Relaxed structures: Si0.9375Ge0.0625/Si0.90625Ge0.09375 on Ge(001)

Each layer is strained to the substrate's lattice, and an alloy is one quasirandom cell.

A superlattice of the two layers (Ge5Si91), relaxed in r2SCAN:
96
Lattice="7.9903 0 0 0 7.9903 0 0 0 31.7422" pbc="T T T"
Si 3.997 0 0.658
Si 4 3.996 0.656
Si 7.986 3.997 0.662
Si 7.988 7.989 0.664
Si 5.991 -0.001 1.982
Si 2 3.997 1.968
Si 5.991 3.996 1.984
Si 2 7.989 1.978
Si 2 2.003 3.287
Si 5.99 1.997 3.3
Si 1.999 5.987 3.293
Si 5.991 5.993 3.304
Si 0.005 2.002 4.605
Si 3.99 2.002 4.617
Si 0.005 5.989 4.614
Si 3.99 5.989 4.619
Si 0.026 0.006 5.914
Si 3.969 0 5.924
Si 0.001 3.989 5.935
Si 3.994 3.995 5.946
Si 1.993 0.004 7.259
Ge 5.998 0.004 7.261
Si 1.993 3.991 7.261
Si 5.998 3.991 7.262
Si 1.996 1.998 8.59
Si 5.994 2.024 8.612
Si 1.971 5.992 8.568
Si 6.019 5.967 8.59
Si 0.004 2.002 9.919
Si 3.991 2.002 9.92
Si 0.004 5.988 9.917
Ge 3.99 5.988 9.919
Si 0 0.001 11.234
Si 0.006 3.994 11.243
Si 3.995 0.025 11.256
Si 3.989 3.969 11.265
Si 1.993 0.004 12.564
Si 5.997 0.004 12.562
Si 1.993 3.99 12.575
Si 5.997 3.99 12.562
Si 1.992 1.995 13.892
Si 5.999 1.998 13.884
Si 1.997 5.995 13.882
Si 5.993 5.992 13.876
Si 3.998 1.997 15.199
Si 7.987 1.997 15.21
Si 3.997 5.993 15.198
Si 7.988 5.993 15.2
Si 3.999 -0.001 16.516
Si 3.997 3.995 16.517
Si 7.989 3.996 16.523
Si 7.986 7.988 16.521
Si 2 0 17.827
Si 2 3.994 17.836
Si 5.991 3.996 17.843
Si 5.991 7.988 17.844
Si 1.999 5.998 19.144
Si 2 1.991 19.15
Si 5.99 1.998 19.161
Si 5.991 5.992 19.165
Si 0.005 1.993 20.469
Si 3.99 1.993 20.481
Si 0.011 5.996 20.469
Si 3.984 5.996 20.474
Si 0.005 0.001 21.795
Si 0.031 3.993 21.773
Si 3.965 3.999 21.784
Si 3.99 7.985 21.805
Si 1.993 0.003 23.13
Si 1.993 3.992 23.128
Ge 5.998 4.018 23.106
Si 5.998 7.968 23.109
Si 1.971 5.994 24.439
Si 1.996 1.997 24.462
Ge 5.993 1.97 24.485
Si 6.019 6.019 24.46
Si 0.031 1.994 25.814
Si 3.964 1.994 25.816
Si 0.005 5.998 25.791
Ge 3.99 5.998 25.792
Si 3.984 0.023 27.148
Si 0.005 3.999 27.117
Si 3.99 3.974 27.139
Si 0.011 7.988 27.126
Si 5.997 0.005 28.44
Si 5.997 3.991 28.44
Si 1.993 -0.001 28.462
Si 1.993 3.997 28.451
Si 1.992 2 29.773
Si 5.999 1.998 29.765
Si 1.997 5.991 29.773
Si 5.993 5.994 29.755
Si 3.998 1.998 31.081
Si 7.988 1.998 31.092
Si 3.999 5.993 31.081
Si 7.986 5.993 31.084
